Relaxed structures from a DFT study of the reaction B2H6(g) → BH3* + BH3(g) (dissociative adsorption) at the two atoms of one dimer (bare Ge and bare Ge) on otherwise H-covered Si0.75Ge0.25(001)-2×1, strained to the lattice of Si (−1.0%)

They can include metastable forms and reference structures, such as a clean host or a free molecule. Learned potentials proposed many of the starting structures, and made any amorphous part.

A slab (BGe29H49Si83), relaxed in r2SCAN+rVV10 with the first 64 atoms held:
162
Lattice="15.3748 0 0 0 15.3748 0 0 0 27.5" pbc="T T F"
H 1.922 0.796 6.033
H 5.766 0.796 6.033
H 9.609 0.796 6.033
H 13.453 0.758 6
H 1.922 3.047 6.033
H 5.766 3.047 6.033
H 9.609 3.047 6.033
H 13.453 3.085 6
H 1.922 4.64 6.033
H 5.766 4.64 6.033
H 9.609 4.602 6
H 13.453 4.602 6
H 1.922 6.891 6.033
H 5.766 6.891 6.033
H 9.609 6.929 6
H 13.453 6.929 6
H 1.922 8.446 6
H 5.766 8.483 6.033
H 9.609 8.483 6.033
H 13.453 8.483 6.033
H 5.766 10.735 6.033
H 9.609 10.735 6.033
H 13.453 10.735 6.033
H 1.922 10.773 6
H 1.922 12.327 6.033
H 5.766 12.327 6.033
H 9.609 12.327 6.033
H 13.453 12.327 6.033
H 1.922 14.579 6.033
H 5.766 14.579 6.033
H 9.609 14.579 6.033
H 13.453 14.579 6.033
Si 1.922 1.922 7.009
Si 5.766 1.922 7.009
Si 9.609 1.922 7.009
Ge 13.453 1.922 7.009
Si 1.922 5.766 7.009
Si 5.766 5.766 7.009
Ge 9.609 5.766 7.009
Ge 13.453 5.766 7.009
Ge 1.922 9.609 7.009
Si 5.766 9.609 7.009
Si 9.609 9.609 7.009
Si 13.453 9.609 7.009
Si 1.922 13.453 7.009
Si 5.766 13.453 7.009
Si 9.609 13.453 7.009
Si 13.453 13.453 7.009
Si 0 1.922 8.391
Ge 3.844 1.922 8.391
Si 7.687 1.922 8.391
Si 11.531 1.922 8.391
Ge 0 5.766 8.391
Si 3.844 5.766 8.391
Si 7.687 5.766 8.391
Si 11.531 5.766 8.391
Si 0 9.609 8.391
Si 3.844 9.609 8.391
Si 7.687 9.609 8.391
Si 11.531 9.609 8.391
Ge 0 13.453 8.391
Ge 3.844 13.453 8.391
Si 7.687 13.453 8.391
Si 11.531 13.453 8.391
Si 7.628 3.844 9.735
Si 11.58 3.841 9.734
Si 7.676 11.532 9.735
Si 11.55 11.533 9.736
Si 7.657 0 9.759
Ge 11.562 -0.001 9.794
Si 15.347 0.025 9.779
Si 15.348 3.818 9.774
Si 3.858 3.868 9.77
Si 0.003 7.713 9.769
Si 3.87 7.69 9.756
Ge 7.657 7.686 9.802
Ge 11.537 7.689 9.786
Si 0 11.506 9.763
Si 3.857 11.508 9.763
Ge 3.872 15.371 9.841
Ge 9.603 3.838 11.041
Si 9.611 11.54 11.025
Si 1.883 0.007 11.107
Si 1.915 3.845 11.063
Si 1.934 7.691 11.064
Si 1.929 11.521 11.067
Si 9.576 15.373 11.083
Si 13.483 0.009 11.241
Si 5.754 3.849 11.181
Si 13.449 3.804 11.192
Si 5.73 7.688 11.224
Si 9.607 7.694 11.151
Ge 5.775 11.548 11.213
Ge 13.46 11.538 11.212
Si 5.807 15.353 11.243
Ge 13.486 7.714 11.252
Si 1.908 1.938 12.401
Si 9.603 1.907 12.406
Si 9.613 5.749 12.43
Si 1.906 5.765 12.386
Si 1.927 9.605 12.398
Si 9.615 9.66 12.401
Si 1.921 13.443 12.395
Si 9.591 13.441 12.37
Ge 5.736 1.933 12.634
Si 13.421 1.921 12.628
Ge 5.738 5.755 12.65
Si 13.495 13.476 12.634
Ge 13.469 5.716 12.667
Ge 5.783 9.59 12.691
Si 13.471 9.638 12.689
Si 5.783 13.469 12.664
Ge 0.071 1.938 13.928
Si 11.414 1.913 13.887
Si 3.694 1.952 13.903
Si 11.418 5.67 13.92
Si 0.138 5.763 13.924
Si 3.688 5.762 13.905
Si 0.123 9.615 13.907
Si 3.712 9.581 13.919
Si 7.85 9.638 13.942
Si 11.435 9.71 13.893
Si 0.118 13.44 13.9
Si 7.811 13.437 13.895
Si 3.742 13.457 13.875
Ge 11.444 13.463 13.887
Ge 7.792 1.895 13.953
Ge 7.806 5.77 13.978
Ge 10.708 7.7 14.914
Si 10.817 0.017 15.137
Si 3.123 3.855 15.146
Si 0.705 7.694 15.135
Si 3.108 7.674 15.141
Si 0.695 11.531 15.139
Si 0.688 15.346 15.143
Ge 3.128 0.002 15.155
Si 10.859 3.79 15.187
Si 0.726 3.871 15.177
Ge 3.137 11.534 15.161
Si 8.403 11.555 15.158
Si 10.802 11.558 15.177
Si 8.42 15.317 15.154
Ge 8.429 3.819 15.277
Ge 8.236 7.744 15.334
H 11.383 0.013 16.518
H 11.483 3.777 16.541
H 3.698 3.854 16.523
H 0.15 7.694 16.52
H 3.655 7.663 16.529
H 0.139 11.53 16.524
H 7.85 11.577 16.544
H 0.142 15.331 16.531
H 7.882 15.292 16.545
H 0.178 3.885 16.565
H 10.953 7.721 16.585
H 3.702 11.556 16.588
H 11.374 11.562 16.555
H 3.699 15.37 16.579
H 7.885 3.802 16.711
B 9.603 7.735 16.953
H 9.574 6.692 17.537
H 9.595 8.788 17.519

A slab (BGe29H49Si83), relaxed in r2SCAN+rVV10 with the first 64 atoms held:
162
Lattice="15.3748 0 0 0 15.3748 0 0 0 27.5" pbc="T T F"
H 1.922 0.796 6.033
H 5.766 0.796 6.033
H 9.609 0.796 6.033
H 13.453 0.758 6
H 1.922 3.047 6.033
H 5.766 3.047 6.033
H 9.609 3.047 6.033
H 13.453 3.085 6
H 1.922 4.64 6.033
H 5.766 4.64 6.033
H 9.609 4.602 6
H 13.453 4.602 6
H 1.922 6.891 6.033
H 5.766 6.891 6.033
H 9.609 6.929 6
H 13.453 6.929 6
H 1.922 8.446 6
H 5.766 8.483 6.033
H 9.609 8.483 6.033
H 13.453 8.483 6.033
H 5.766 10.735 6.033
H 9.609 10.735 6.033
H 13.453 10.735 6.033
H 1.922 10.773 6
H 1.922 12.327 6.033
H 5.766 12.327 6.033
H 9.609 12.327 6.033
H 13.453 12.327 6.033
H 1.922 14.579 6.033
H 5.766 14.579 6.033
H 9.609 14.579 6.033
H 13.453 14.579 6.033
Si 1.922 1.922 7.009
Si 5.766 1.922 7.009
Si 9.609 1.922 7.009
Ge 13.453 1.922 7.009
Si 1.922 5.766 7.009
Si 5.766 5.766 7.009
Ge 9.609 5.766 7.009
Ge 13.453 5.766 7.009
Ge 1.922 9.609 7.009
Si 5.766 9.609 7.009
Si 9.609 9.609 7.009
Si 13.453 9.609 7.009
Si 1.922 13.453 7.009
Si 5.766 13.453 7.009
Si 9.609 13.453 7.009
Si 13.453 13.453 7.009
Si 0 1.922 8.391
Ge 3.844 1.922 8.391
Si 7.687 1.922 8.391
Si 11.531 1.922 8.391
Ge 0 5.766 8.391
Si 3.844 5.766 8.391
Si 7.687 5.766 8.391
Si 11.531 5.766 8.391
Si 0 9.609 8.391
Si 3.844 9.609 8.391
Si 7.687 9.609 8.391
Si 11.531 9.609 8.391
Ge 0 13.453 8.391
Ge 3.844 13.453 8.391
Si 7.687 13.453 8.391
Si 11.531 13.453 8.391
Si 7.631 3.845 9.736
Si 11.582 3.841 9.733
Si 7.678 11.532 9.736
Si 11.552 11.533 9.735
Si 7.659 0 9.76
Ge 11.564 -0.001 9.793
Si 15.348 0.025 9.777
Si 15.345 3.818 9.775
Si 3.855 3.867 9.768
Si -0.001 7.713 9.768
Si 3.866 7.69 9.757
Ge 7.661 7.685 9.8
Ge 11.541 7.689 9.789
Si 3.852 11.508 9.761
Si 15.37 11.505 9.764
Ge 3.874 15.371 9.843
Ge 9.607 3.839 11.042
Si 9.615 11.54 11.025
Si 1.884 0.007 11.107
Si 1.913 3.845 11.063
Si 1.931 7.691 11.063
Si 1.926 11.522 11.067
Si 9.578 15.372 11.084
Si 13.486 0.008 11.238
Si 5.753 3.843 11.175
Si 13.447 3.81 11.197
Si 5.733 7.689 11.216
Si 9.607 7.694 11.151
Ge 13.457 11.532 11.217
Ge 5.772 11.556 11.207
Si 5.81 15.353 11.247
Ge 13.49 7.713 11.258
Si 1.909 1.938 12.401
Si 9.609 1.907 12.406
Si 9.639 5.75 12.432
Si 1.9 5.765 12.386
Si 1.919 9.605 12.398
Si 9.641 9.66 12.4
Si 1.921 13.444 12.395
Si 9.597 13.441 12.371
Ge 5.737 1.933 12.64
Si 13.424 1.92 12.623
Ge 5.716 5.754 12.637
Si 13.496 13.476 12.629
Ge 13.451 5.716 12.677
Ge 5.761 9.594 12.679
Si 13.452 9.635 12.699
Si 5.785 13.469 12.67
Ge 0.071 1.938 13.927
Si 11.421 1.916 13.886
Si 3.693 1.952 13.905
Ge 7.795 5.687 13.948
Si 0.129 5.763 13.92
Si 3.679 5.762 13.909
Si 0.113 9.613 13.905
Si 3.702 9.582 13.922
Si 11.426 9.631 13.926
Si 7.837 9.714 13.904
Si 0.117 13.439 13.899
Si 7.818 13.44 13.897
Si 3.742 13.457 13.876
Ge 11.45 13.457 13.887
Ge 7.799 1.892 13.955
Si 11.41 5.745 13.95
Ge 8.59 7.731 14.941
Si 10.829 0.016 15.135
Si 3.118 3.853 15.148
Si 0.698 7.693 15.133
Si 3.101 7.674 15.142
Si 0.689 11.529 15.137
Si 0.687 15.346 15.142
Ge 3.126 0.002 15.156
Si 10.903 3.813 15.17
Si 0.721 3.873 15.175
Ge 3.131 11.536 15.163
Si 10.839 11.533 15.163
Si 8.44 11.574 15.173
Si 8.431 15.317 15.156
Ge 8.475 3.795 15.294
Ge 11.066 7.698 15.285
H 11.391 0.012 16.517
H 11.506 3.776 16.533
H 3.695 3.855 16.525
H 0.146 7.693 16.52
H 3.652 7.663 16.53
H 0.136 11.531 16.523
H 7.867 11.571 16.55
H 11.391 11.563 16.549
H 0.141 15.331 16.531
H 7.891 15.291 16.547
H 0.174 3.884 16.563
H 8.391 7.761 16.619
H 3.699 11.554 16.589
H 3.698 15.37 16.581
H 7.904 3.811 16.717
B 9.746 7.743 16.949
H 9.765 6.702 17.539
H 9.8 8.799 17.509

A slab (BGe29H49Si83), relaxed in r2SCAN+rVV10 with the first 64 atoms held:
162
Lattice="15.3748 0 0 0 15.3748 0 0 0 27.5" pbc="T T F"
H 1.922 0.796 6.033
H 5.766 0.796 6.033
H 9.609 0.796 6.033
H 13.453 0.758 6
H 1.922 3.047 6.033
H 5.766 3.047 6.033
H 9.609 3.047 6.033
H 13.453 3.085 6
H 1.922 4.64 6.033
H 5.766 4.64 6.033
H 9.609 4.602 6
H 13.453 4.602 6
H 1.922 6.891 6.033
H 5.766 6.891 6.033
H 9.609 6.929 6
H 13.453 6.929 6
H 1.922 8.446 6
H 5.766 8.483 6.033
H 9.609 8.483 6.033
H 13.453 8.483 6.033
H 5.766 10.735 6.033
H 9.609 10.735 6.033
H 13.453 10.735 6.033
H 1.922 10.773 6
H 1.922 12.327 6.033
H 5.766 12.327 6.033
H 9.609 12.327 6.033
H 13.453 12.327 6.033
H 1.922 14.579 6.033
H 5.766 14.579 6.033
H 9.609 14.579 6.033
H 13.453 14.579 6.033
Si 1.922 1.922 7.009
Si 5.766 1.922 7.009
Si 9.609 1.922 7.009
Ge 13.453 1.922 7.009
Si 1.922 5.766 7.009
Si 5.766 5.766 7.009
Ge 9.609 5.766 7.009
Ge 13.453 5.766 7.009
Ge 1.922 9.609 7.009
Si 5.766 9.609 7.009
Si 9.609 9.609 7.009
Si 13.453 9.609 7.009
Si 1.922 13.453 7.009
Si 5.766 13.453 7.009
Si 9.609 13.453 7.009
Si 13.453 13.453 7.009
Si 0 1.922 8.391
Ge 3.844 1.922 8.391
Si 7.687 1.922 8.391
Si 11.531 1.922 8.391
Ge 0 5.766 8.391
Si 3.844 5.766 8.391
Si 7.687 5.766 8.391
Si 11.531 5.766 8.391
Si 0 9.609 8.391
Si 3.844 9.609 8.391
Si 7.687 9.609 8.391
Si 11.531 9.609 8.391
Ge 0 13.453 8.391
Ge 3.844 13.453 8.391
Si 7.687 13.453 8.391
Si 11.531 13.453 8.391
Si 7.628 3.843 9.735
Si 11.58 3.842 9.733
Si 7.676 11.532 9.735
Si 11.549 11.534 9.735
Si 7.657 0 9.76
Ge 11.562 -0.001 9.793
Si 15.347 0.025 9.779
Si 15.348 3.818 9.775
Si 3.859 3.869 9.769
Si 0.003 7.714 9.769
Si 3.87 7.689 9.757
Ge 7.656 7.685 9.803
Ge 11.537 7.689 9.786
Si 0.001 11.506 9.763
Si 3.859 11.507 9.762
Ge 3.873 15.371 9.841
Ge 9.603 3.837 11.04
Si 9.611 11.539 11.025
Si 1.884 0.006 11.107
Si 1.916 3.845 11.064
Si 1.934 7.691 11.062
Si 9.607 7.693 11.15
Si 1.929 11.522 11.066
Si 9.577 15.372 11.083
Si 13.484 0.009 11.24
Si 5.755 3.848 11.18
Si 13.449 3.805 11.192
Si 5.729 7.686 11.225
Ge 5.775 11.548 11.214
Ge 13.46 11.539 11.211
Si 5.808 15.353 11.245
Ge 13.486 7.714 11.252
Si 1.909 1.938 12.399
Si 9.602 1.907 12.407
Si 9.612 5.75 12.428
Si 1.906 5.765 12.386
Si 1.926 9.605 12.396
Si 9.614 9.658 12.399
Si 1.921 13.442 12.395
Si 9.592 13.44 12.369
Ge 5.736 1.933 12.636
Si 13.422 1.921 12.627
Si 13.495 13.477 12.633
Ge 13.469 5.716 12.667
Ge 5.738 5.752 12.651
Ge 5.782 9.59 12.691
Si 13.471 9.638 12.688
Si 5.782 13.468 12.665
Ge 0.071 1.937 13.927
Si 11.414 1.913 13.886
Si 3.693 1.951 13.903
Si 11.417 5.669 13.919
Si 0.138 5.763 13.923
Si 3.687 5.762 13.905
Si 0.122 9.615 13.904
Si 3.712 9.58 13.918
Si 7.85 9.636 13.941
Si 11.434 9.707 13.891
Si 0.119 13.44 13.898
Si 7.811 13.435 13.895
Si 3.741 13.457 13.874
Ge 11.444 13.462 13.885
Ge 7.792 1.894 13.954
Ge 7.807 5.77 13.978
Ge 10.704 7.698 14.912
Si 10.819 0.017 15.135
Si 3.121 3.855 15.146
Si 0.703 7.694 15.134
Si 3.107 7.674 15.141
Si 0.695 11.531 15.137
Si 0.687 15.346 15.143
Ge 3.127 0.002 15.155
Si 10.86 3.789 15.186
Si 0.725 3.87 15.176
Ge 3.137 11.533 15.158
Si 8.403 11.554 15.156
Si 10.802 11.555 15.175
Si 8.42 15.315 15.154
Ge 8.431 3.818 15.277
Ge 8.23 7.744 15.337
H 11.383 0.014 16.516
H 11.487 3.776 16.539
H 3.699 3.855 16.522
H 0.149 7.694 16.519
H 3.653 7.662 16.529
H 0.14 11.531 16.523
H 7.849 11.575 16.542
H 0.14 15.331 16.532
H 7.883 15.288 16.546
H 0.177 3.886 16.564
H 10.953 7.722 16.582
H 3.702 11.556 16.586
H 11.373 11.556 16.552
H 3.698 15.369 16.579
H 7.889 3.799 16.712
B 9.603 7.73 16.952
H 9.572 6.684 17.529
H 9.595 8.779 17.526
